Relaxed structures from a DFT study of the reaction TiCl2* → TiCl* + Cl* (further dissociation; following TiCl4 → TiCl3* + Cl* and then TiCl3* → TiCl2* + Cl*; the grafted Ti is bonded to four Mo of the surface) on bare Mo(110)

They can include metastable forms and reference structures, such as a clean host or a free molecule. Learned potentials proposed many of the starting structures, and made any amorphous part.

A slab (Cl4Mo64Ti), relaxed in r2SCAN+rVV10 with the first 32 atoms held:
69
Lattice="10.8912 0 0 -3.6304 10.2683 0 0 0 22.5" pbc="T T F"
Mo 0.908 1.284 6
Mo 3.63 1.284 6
Mo 6.353 1.284 6
Mo 9.076 1.284 6
Mo 0 3.851 6
Mo 2.723 3.851 6
Mo 5.446 3.851 6
Mo 8.168 3.851 6
Mo -0.908 6.418 6
Mo 1.815 6.418 6
Mo 4.538 6.418 6
Mo 7.261 6.418 6
Mo -1.815 8.985 6
Mo 0.908 8.985 6
Mo 3.63 8.985 6
Mo 6.353 8.985 6
Mo 0 0 8.223
Mo 2.723 0 8.223
Mo 5.446 0 8.223
Mo 8.168 0 8.223
Mo -0.908 2.567 8.223
Mo 1.815 2.567 8.223
Mo 4.538 2.567 8.223
Mo 7.261 2.567 8.223
Mo -1.815 5.134 8.223
Mo 0.908 5.134 8.223
Mo 3.63 5.134 8.223
Mo 6.353 5.134 8.223
Mo -2.723 7.701 8.223
Mo 0 7.701 8.223
Mo 2.723 7.701 8.223
Mo 5.446 7.701 8.223
Mo 0.885 1.292 10.427
Mo 6.322 1.272 10.387
Mo 9.066 1.261 10.44
Mo 0.013 3.868 10.437
Mo 8.193 3.878 10.423
Mo -0.918 6.417 10.429
Mo 4.538 6.428 10.429
Mo 3.62 1.29 10.469
Mo 2.733 3.848 10.458
Mo 5.429 3.858 10.469
Mo 1.824 6.426 10.468
Mo 7.258 6.416 10.49
Mo -1.827 8.992 10.471
Mo 0.905 8.969 10.465
Mo 3.626 8.974 10.47
Mo 6.351 8.985 10.467
Mo 7.196 2.489 12.491
Mo 0.847 5.154 12.549
Mo 5.401 0.04 12.615
Mo 2.66 0.055 12.569
Mo 8.153 0.065 12.609
Mo -0.855 2.601 12.593
Mo 1.848 2.577 12.646
Mo 3.62 5.147 12.63
Mo 6.341 5.143 12.626
Mo 2.828 7.647 12.637
Mo -2.636 7.705 12.597
Mo -0.04 7.723 12.606
Mo 5.414 7.757 12.635
Mo 10.846 0.044 12.671
Mo 4.554 2.514 12.666
Mo 9.077 5.077 12.675
Ti 8.4 2.904 14.54
Cl 1.46 8.589 14.507
Cl 3.289 3.506 14.584
Cl 6.938 8.552 14.55
Cl 7.826 5.17 14.981

A slab (Cl4Mo64Ti), relaxed in r2SCAN+rVV10 with the first 32 atoms held:
69
Lattice="10.8912 0 0 -3.6304 10.2683 0 0 0 22.5" pbc="T T F"
Mo 0.908 1.284 6
Mo 3.63 1.284 6
Mo 6.353 1.284 6
Mo 9.076 1.284 6
Mo 0 3.851 6
Mo 2.723 3.851 6
Mo 5.446 3.851 6
Mo 8.168 3.851 6
Mo -0.908 6.418 6
Mo 1.815 6.418 6
Mo 4.538 6.418 6
Mo 7.261 6.418 6
Mo -1.815 8.985 6
Mo 0.908 8.985 6
Mo 3.63 8.985 6
Mo 6.353 8.985 6
Mo 0 0 8.223
Mo 2.723 0 8.223
Mo 5.446 0 8.223
Mo 8.168 0 8.223
Mo -0.908 2.567 8.223
Mo 1.815 2.567 8.223
Mo 4.538 2.567 8.223
Mo 7.261 2.567 8.223
Mo -1.815 5.134 8.223
Mo 0.908 5.134 8.223
Mo 3.63 5.134 8.223
Mo 6.353 5.134 8.223
Mo -2.723 7.701 8.223
Mo 0 7.701 8.223
Mo 2.723 7.701 8.223
Mo 5.446 7.701 8.223
Mo 0.9 1.281 10.415
Mo 6.33 1.293 10.414
Mo 9.054 1.261 10.42
Mo 0.023 3.878 10.419
Mo 8.184 3.866 10.435
Mo -0.92 6.415 10.43
Mo 4.533 6.429 10.426
Mo 3.619 1.287 10.466
Mo 2.732 3.851 10.452
Mo 5.438 3.854 10.472
Mo 1.822 6.431 10.473
Mo 7.259 6.415 10.486
Mo -1.83 8.984 10.476
Mo 0.911 8.981 10.463
Mo 3.619 8.968 10.461
Mo 6.351 8.979 10.477
Mo -0.821 2.589 12.499
Mo 0.84 5.154 12.539
Mo 2.645 0.041 12.569
Mo 5.397 0.031 12.613
Mo 8.155 0.081 12.612
Mo 4.544 2.496 12.618
Mo 7.257 2.523 12.617
Mo 3.6 5.139 12.627
Mo 6.306 5.143 12.576
Mo 2.836 7.646 12.639
Mo -2.625 7.663 12.62
Mo -0.045 7.732 12.62
Mo 5.422 7.763 12.649
Mo 10.813 0.022 12.714
Mo 1.849 2.565 12.657
Mo 9.077 5.091 12.659
Ti 8.961 2.02 14.517
Cl 1.47 8.58 14.516
Cl 3.33 3.491 14.58
Cl 7.003 8.47 14.582
Cl 7.472 4.087 14.745

A slab (Cl4Mo64Ti), relaxed in r2SCAN+rVV10 with the first 32 atoms held:
69
Lattice="10.8912 0 0 -3.6304 10.2683 0 0 0 22.5" pbc="T T F"
Mo 0.908 1.284 6
Mo 3.63 1.284 6
Mo 6.353 1.284 6
Mo 9.076 1.284 6
Mo 0 3.851 6
Mo 2.723 3.851 6
Mo 5.446 3.851 6
Mo 8.168 3.851 6
Mo -0.908 6.418 6
Mo 1.815 6.418 6
Mo 4.538 6.418 6
Mo 7.261 6.418 6
Mo -1.815 8.985 6
Mo 0.908 8.985 6
Mo 3.63 8.985 6
Mo 6.353 8.985 6
Mo 0 0 8.223
Mo 2.723 0 8.223
Mo 5.446 0 8.223
Mo 8.168 0 8.223
Mo -0.908 2.567 8.223
Mo 1.815 2.567 8.223
Mo 4.538 2.567 8.223
Mo 7.261 2.567 8.223
Mo -1.815 5.134 8.223
Mo 0.908 5.134 8.223
Mo 3.63 5.134 8.223
Mo 6.353 5.134 8.223
Mo -2.723 7.701 8.223
Mo 0 7.701 8.223
Mo 2.723 7.701 8.223
Mo 5.446 7.701 8.223
Mo 0.894 1.299 10.414
Mo 9.064 1.253 10.425
Mo 0.03 3.887 10.407
Mo 8.164 3.854 10.442
Mo -0.926 6.415 10.428
Mo 4.528 6.419 10.431
Mo 6.337 8.964 10.448
Mo 3.615 1.293 10.467
Mo 6.353 1.3 10.454
Mo 2.731 3.848 10.463
Mo 5.443 3.844 10.476
Mo 1.824 6.439 10.471
Mo 7.258 6.418 10.469
Mo -1.823 8.983 10.479
Mo 0.909 8.986 10.464
Mo 3.617 8.971 10.468
Mo -0.859 2.657 12.481
Mo 0.84 5.163 12.538
Mo 2.647 0.041 12.583
Mo 5.368 0.019 12.589
Mo 8.185 0.057 12.61
Mo 4.578 2.505 12.635
Mo 3.58 5.125 12.62
Mo 6.378 5.095 12.566
Mo 9.041 5.168 12.63
Mo 2.828 7.641 12.633
Mo -0.04 7.728 12.638
Mo 5.426 7.737 12.618
Mo 1.786 2.559 12.678
Mo 7.232 2.576 12.683
Mo -2.618 7.622 12.661
Mo 7.206 10.221 12.664
Ti 9.928 1.426 14.529
Cl 1.492 8.58 14.517
Cl 3.306 3.454 14.569
Cl 6.953 8.477 14.592
Cl 7.611 1.098 14.962

A slab (Cl4Mo64Ti), relaxed in r2SCAN+rVV10 with the first 32 atoms held:
69
Lattice="10.8912 0 0 -3.6304 10.2683 0 0 0 22.5" pbc="T T F"
Mo 0.908 1.284 6
Mo 3.63 1.284 6
Mo 6.353 1.284 6
Mo 9.076 1.284 6
Mo 0 3.851 6
Mo 2.723 3.851 6
Mo 5.446 3.851 6
Mo 8.168 3.851 6
Mo -0.908 6.418 6
Mo 1.815 6.418 6
Mo 4.538 6.418 6
Mo 7.261 6.418 6
Mo -1.815 8.985 6
Mo 0.908 8.985 6
Mo 3.63 8.985 6
Mo 6.353 8.985 6
Mo 0 0 8.223
Mo 2.723 0 8.223
Mo 5.446 0 8.223
Mo 8.168 0 8.223
Mo -0.908 2.567 8.223
Mo 1.815 2.567 8.223
Mo 4.538 2.567 8.223
Mo 7.261 2.567 8.223
Mo -1.815 5.134 8.223
Mo 0.908 5.134 8.223
Mo 3.63 5.134 8.223
Mo 6.353 5.134 8.223
Mo -2.723 7.701 8.223
Mo 0 7.701 8.223
Mo 2.723 7.701 8.223
Mo 5.446 7.701 8.223
Mo 0.902 1.279 10.432
Mo 3.641 1.298 10.442
Mo 6.35 1.295 10.433
Mo 9.061 1.287 10.427
Mo 8.168 3.849 10.445
Mo 0.015 3.861 10.434
Mo -0.934 6.407 10.44
Mo 4.539 6.436 10.436
Mo 7.256 6.402 10.444
Mo 3.612 8.972 10.443
Mo 2.73 3.847 10.46
Mo 5.447 3.848 10.477
Mo 1.816 6.424 10.472
Mo -1.813 8.979 10.467
Mo 0.908 8.989 10.467
Mo 6.362 8.971 10.456
Mo 2.653 0.011 12.585
Mo 5.377 0.015 12.614
Mo 8.18 0.005 12.583
Mo 4.587 2.496 12.612
Mo -0.892 2.588 12.582
Mo 1.826 2.582 12.614
Mo 0.835 5.16 12.562
Mo 3.599 5.16 12.625
Mo 6.367 5.155 12.558
Mo 9.064 5.163 12.599
Mo 2.802 7.642 12.636
Mo -2.679 7.719 12.627
Mo 0.05 7.673 12.631
Mo 5.454 7.708 12.579
Mo 10.814 0.054 12.666
Mo 7.272 2.562 12.718
Cl 3.313 3.471 14.54
Cl 1.493 8.588 14.549
Ti 9.052 1.374 14.599
Cl -2.376 9.392 14.574
Cl 7.213 2.626 15.292
